Relaxed crystal structures

InSe (R3m), relaxed in r2SCAN+rVV10:
{"group": "R3m", "cell": {"a": 4.019, "c": 25.253}, "sites": [["In", "3a", 0, 0, 0], ["In", "3a", 0, 0, 0.1103], ["Se", "3a", 0, 0, 0.8271], ["Se", "3a", 0, 0, 0.6165]]}

CuIn5Se8 (P-42m), relaxed in r2SCAN+rVV10:
{"group": "P-42m", "cell": {"a": 5.781, "c": 11.509}, "sites": [["Cu", "1a", 0, 0, 0], ["In", "1b", 0.5, 0.5, 0.5], ["In", "4m", 0, 0.5, 0.2378], ["Se", "4n", 0.2584, 0.2584, 0.1037], ["Se", "4n", 0.2263, 0.2263, 0.6158]]}

CuIn5Se4S4 (F-43m), relaxed in r2SCAN+rVV10:
{"group": "F-43m", "cell": {"a": 10.943}, "sites": [["Cu", "4a", 0, 0, 0], ["In", "4c", 0.25, 0.25, 0.25], ["In", "16e", 0.6284, 0.6284, 0.6284], ["S", "16e", 0.3836, 0.3836, 0.3836], ["Se", "16e", 0.8744, 0.8744, 0.8744]]}

LiIn5Se4S4 (F-43m), relaxed in r2SCAN+rVV10:
{"group": "F-43m", "cell": {"a": 10.984}, "sites": [["Li", "4a", 0, 0, 0], ["In", "4c", 0.25, 0.25, 0.25], ["In", "16e", 0.6288, 0.6288, 0.6288], ["S", "16e", 0.3839, 0.3839, 0.3839], ["Se", "16e", 0.8726, 0.8726, 0.8726]]}

NaIn5Se4S4 (F-43m), relaxed in r2SCAN+rVV10:
{"group": "F-43m", "cell": {"a": 11.163}, "sites": [["Na", "4a", 0, 0, 0], ["In", "4c", 0.25, 0.25, 0.25], ["In", "16e", 0.6285, 0.6285, 0.6285], ["S", "16e", 0.3839, 0.3839, 0.3839], ["Se", "16e", 0.8673, 0.8673, 0.8673]]}

In2Se2S (I41/amd), relaxed in r2SCAN+rVV10:
{"group": "I4_1/amd", "origin": 2, "cell": {"a": 7.984, "c": 33.423}, "sites": [["In", "8e", 0, 0.25, 0.2037], ["In", "8c", 0, 0, 0], ["In", "16h", 0, 0.9711, 0.3325], ["Se", "16h", 0, 0.9905, 0.2502], ["S", "16h", 0, 0.0189, 0.077], ["Se", "16h", 0, 0.0244, 0.4132]]}

In2Se3 (I41/amd), relaxed in r2SCAN+rVV10:
{"group": "I4_1/amd", "origin": 2, "cell": {"a": 8.008, "c": 33.86}, "sites": [["In", "8e", 0, 0.25, 0.2047], ["In", "8c", 0, 0, 0], ["In", "16h", 0, 0.9767, 0.333], ["Se", "16h", 0, 0.9918, 0.2512], ["Se", "16h", 0, 0.0048, 0.0793], ["Se", "16h", 0, 0.0239, 0.4134]]}

NaIn5Se8 (F-43m), relaxed in r2SCAN+rVV10:
{"group": "F-43m", "cell": {"a": 11.443}, "sites": [["Na", "4a", 0, 0, 0], ["In", "4c", 0.25, 0.25, 0.25], ["In", "16e", 0.6319, 0.6319, 0.6319], ["Se", "16e", 0.3844, 0.3844, 0.3844], ["Se", "16e", 0.8663, 0.8663, 0.8663]]}

NaIn5Se5S3 (R3m), relaxed in r2SCAN+rVV10:
{"group": "R3m", "cell": {"a": 7.992, "c": 19.377}, "sites": [["Na", "3a", 0, 0, 0], ["In", "3a", 0, 0, 0.2357], ["In", "3a", 0, 0, 0.6192], ["In", "9b", 0.8458, 0.1542, 0.7746], ["Se", "3a", 0, 0, 0.3706], ["Se", "9b", 0.5122, 0.4878, 0.8571], ["Se", "3a", 0, 0, 0.8581], ["S", "9b", 0.1498, 0.8502, 0.6978]]}

In2Se3 (R3m), relaxed in r2SCAN+rVV10:
{"group": "R3m", "cell": {"a": 4.039, "c": 28.989}, "sites": [["In", "3a", 0, 0, 0.7117], ["In", "3a", 0, 0, 0.5221], ["Se", "3a", 0, 0, 0.0035], ["Se", "3a", 0, 0, 0.7991], ["Se", "3a", 0, 0, 0.235]]}

NaIn5Se5S3 (Cm), relaxed in r2SCAN+rVV10:
{"group": "Cm", "cell": {"a": 8.005, "b": 8.057, "c": 12.404, "beta": 89.44}, "sites": [["Na", "2a", 0, 0, 0], ["In", "2a", 0.5095, 0, 0.5046], ["In", "4b", 0.2622, 0.2508, 0.2577], ["In", "4b", 0.2556, 0.2498, 0.752], ["Se", "2a", 0.2889, 0, 0.1333], ["S", "2a", 0.7496, 0, 0.1477], ["S", "4b", 0.0039, 0.2662, 0.8641], ["Se", "2a", 0.2308, 0, 0.6147], ["Se", "2a", 0.7846, 0, 0.6149], ["Se", "4b", 0.0108, 0.2232, 0.3964]]}
